Relaxed structures: MgCd3O4

The Mg and Cd atoms of MgCd3O4 were arranged in different patterns on the sites that they share. All patterns used one cell of 16 atoms with 8 of these sites, and the atoms and the lattice relaxed.

MgCd3O4 (Cmmm), Cmmm order, relaxed in HSE06 (our DFT code):
{"group": "Cmmm", "cell": {"a": 6.517, "b": 9.214, "c": 3.246}, "sites": [["Cd", "2b", 0, 0.5, 0], ["Cd", "4f", 0.25, 0.25, 0.5], ["Mg", "2a", 0, 0, 0], ["O", "4h", 0.2329, 0, 0.5], ["O", "4i", 0, 0.2373, 0]]}

MgCd3O4 (Cmmm), Cmmm order, relaxed in PBEsol (our DFT code):
{"group": "Cmmm", "cell": {"a": 6.508, "b": 9.194, "c": 3.24}, "sites": [["Cd", "2b", 0, 0.5, 0], ["Cd", "4f", 0.25, 0.25, 0.5], ["Mg", "2a", 0, 0, 0], ["O", "4h", 0.2317, 0, 0.5], ["O", "4i", 0, 0.2375, 0]]}

MgCd3O4 (Cmmm), Cmmm order, relaxed in N12 (VASP):
{"group": "Cmmm", "cell": {"a": 6.506, "b": 9.204, "c": 3.235}, "sites": [["Cd", "2b", 0, 0.5, 0], ["Cd", "4f", 0.25, 0.25, 0.5], ["Mg", "2a", 0, 0, 0], ["O", "4h", 0.2304, 0, 0.5], ["O", "4i", 0, 0.234, 0]]}

MgCd3O4 (Cmmm), Cmmm order, relaxed in r2SCAN+D4 (our DFT code):
{"group": "Cmmm", "cell": {"a": 6.506, "b": 9.192, "c": 3.235}, "sites": [["Cd", "2b", 0, 0.5, 0], ["Cd", "4f", 0.25, 0.25, 0.5], ["Mg", "2a", 0, 0, 0], ["O", "4h", 0.2314, 0, 0.5], ["O", "4i", 0, 0.2368, 0]]}
